Relaxed crystal structures

MnTe6O13 (R-3), relaxed in r2SCAN+U:
{"group": "R-3", "cell": {"a": 10.28, "c": 19.419}, "sites": [["Mn", "6c", 0, 0, 0.2435], ["Te", "18f", 0.0604, 0.231, 0.9083], ["Te", "18f", 0.0839, 0.2372, 0.4032], ["O", "6c", 0, 0, 0.4098], ["O", "18f", -0.0006, 0.7481, 0.4461], ["O", "18f", 0.0492, 0.1962, 0.8141], ["O", "18f", 0.0537, 0.1816, 0.0711], ["O", "18f", 0.0884, 0.8819, 0.3077]]}

MnIn2GaO6 (P-6m2), relaxed in r2SCAN+U:
{"group": "P-6m2", "cell": {"a": 3.362, "c": 11.811}, "sites": [["Mn", "1c", "1/3", "2/3", 0], ["Ga", "1f", "2/3", "1/3", 0.5], ["In", "2g", 0, 0, 0.248], ["O", "1a", 0, 0, 0], ["O", "1b", 0, 0, 0.5], ["O", "2h", "1/3", "2/3", 0.1625], ["O", "2i", "2/3", "1/3", 0.3353]]}

MnSc2AlO6 (P-6m2), relaxed in r2SCAN+U:
{"group": "P-6m2", "cell": {"a": 3.302, "c": 11.362}, "sites": [["Mn", "1c", "1/3", "2/3", 0], ["Al", "1f", "2/3", "1/3", 0.5], ["Sc", "2g", 0, 0, 0.2524], ["O", "1a", 0, 0, 0], ["O", "1b", 0, 0, 0.5], ["O", "2h", "1/3", "2/3", 0.1681], ["O", "2i", "2/3", "1/3", 0.3383]]}

MnFe3In4O12 (P-6m2), relaxed in r2SCAN+U:
{"group": "P-6m2", "cell": {"a": 3.357, "c": 24.129}, "sites": [["Mn", "1c", "1/3", "2/3", 0], ["Fe", "2i", "2/3", "1/3", 0.2478], ["Fe", "1d", "1/3", "2/3", 0.5], ["In", "2g", 0, 0, 0.1216], ["In", "2g", 0, 0, 0.3739], ["O", "1a", 0, 0, 0], ["O", "2g", 0, 0, 0.2478], ["O", "1b", 0, 0, 0.5], ["O", "2h", "1/3", "2/3", 0.0796], ["O", "2i", "2/3", "1/3", 0.1647], ["O", "2i", "2/3", "1/3", 0.3309], ["O", "2h", "1/3", "2/3", 0.4169]]}

MnFe3In4O12 (P63/mmc), relaxed in r2SCAN+U:
{"group": "P6_3/mmc", "cell": {"a": 6.706, "c": 12.101}, "sites": [["Mn", "2c", "1/3", "2/3", 0.25], ["Fe", "6h", 0.8329, 0.6658, 0.25], ["In", "2a", 0, 0, 0], ["In", "6g", 0.5, 0, 0], ["O", "2b", 0, 0, 0.25], ["O", "6h", 0.5026, 0.0052, 0.25], ["O", "4f", "1/3", "2/3", 0.0914], ["O", "12k", 0.8323, 0.6646, 0.0837]]}

MnFe3In3GaO12 (P63/mmc), relaxed in r2SCAN+U:
{"group": "P6_3/mmc", "cell": {"a": 6.611, "c": 12.069}, "sites": [["Mn", "2c", "1/3", "2/3", 0.25], ["Fe", "6h", 0.8353, 0.6706, 0.25], ["Ga", "2a", 0, 0, 0], ["In", "6g", 0.5, 0, 0], ["O", "2b", 0, 0, 0.25], ["O", "6h", 0.5036, 0.0072, 0.25], ["O", "4f", "1/3", "2/3", 0.091], ["O", "12k", 0.842, 0.684, 0.0819]]}

MnFe3In3RhO12 (P63/mmc), relaxed in r2SCAN+U:
{"group": "P6_3/mmc", "cell": {"a": 6.634, "c": 12.084}, "sites": [["Mn", "2c", "1/3", "2/3", 0.25], ["Fe", "6h", 0.8357, 0.6714, 0.25], ["Rh", "2a", 0, 0, 0], ["In", "6g", 0.5, 0, 0], ["O", "2b", 0, 0, 0.25], ["O", "6h", 0.5043, 0.0086, 0.25], ["O", "4f", "1/3", "2/3", 0.0915], ["O", "12k", 0.8404, 0.6808, 0.0817]]}

MnFe3In3GaO12 (C2/c), relaxed in r2SCAN+U:
{"group": "I2/a", "cell": {"a": 9.703, "b": 9.561, "c": 9.812, "beta": 90.23}, "sites": [["Mn", "4d", 0.25, 0.25, 0.25], ["Ga", "4c", 0.75, 0.25, 0.75], ["Fe", "4e", 0.25, 0.4716, 0], ["In", "4e", 0.25, 0.968, 0], ["Fe", "8f", 0.4614, 0.0051, 0.2553], ["In", "8f", -0.0028, 0.2428, 0.4686], ["O", "8f", 0.3754, 0.157, 0.3747], ["O", "8f", 0.3936, 0.4174, 0.1398], ["O", "8f", 0.1621, 0.3717, 0.3797], ["O", "8f", 0.8909, 0.3464, 0.6287], ["O", "8f", 0.8862, 0.1114, 0.8384], ["O", "8f", 0.6712, 0.1174, 0.6174]]}

MnFe3In3GaO12 (Cmcm), relaxed in r2SCAN+U:
{"group": "Cmcm", "cell": {"a": 6.543, "b": 11.597, "c": 12.106}, "sites": [["Mn", "4a", 0, 0, 0], ["Ga", "4c", 0, 0.3331, 0.25], ["Fe", "4c", 0, 0.8235, 0.25], ["Fe", "8g", 0.2598, 0.5781, 0.25], ["In", "4b", 0, 0.5, 0], ["In", "8d", 0.25, 0.25, 0], ["O", "4c", 0, -0.0108, 0.25], ["O", "4c", 0, 0.4981, 0.25], ["O", "8g", 0.7405, 0.7426, 0.25], ["O", "8f", 0, 0.337, 0.0873], ["O", "8f", 0, 0.8247, 0.0881], ["O", "16h", 0.2718, 0.5769, 0.0814]]}

MnFe3In3GaO12 (Cmcm), relaxed in r2SCAN+U:
{"group": "Cmcm", "cell": {"a": 6.631, "b": 11.479, "c": 12.005}, "sites": [["Fe", "4a", 0, 0, 0], ["Mn", "4c", 0, 0.3329, 0.25], ["Ga", "4c", 0, 0.835, 0.25], ["Fe", "8g", 0.2514, 0.5835, 0.25], ["In", "4b", 0, 0.5, 0], ["In", "8d", 0.25, 0.25, 0], ["O", "4c", 0, -0.0028, 0.25], ["O", "4c", 0, 0.5041, 0.25], ["O", "8g", 0.758, 0.7499, 0.25], ["O", "8f", 0, 0.3335, 0.0908], ["O", "8f", 0, 0.8384, 0.0841], ["O", "16h", 0.2606, 0.5801, 0.0822]]}
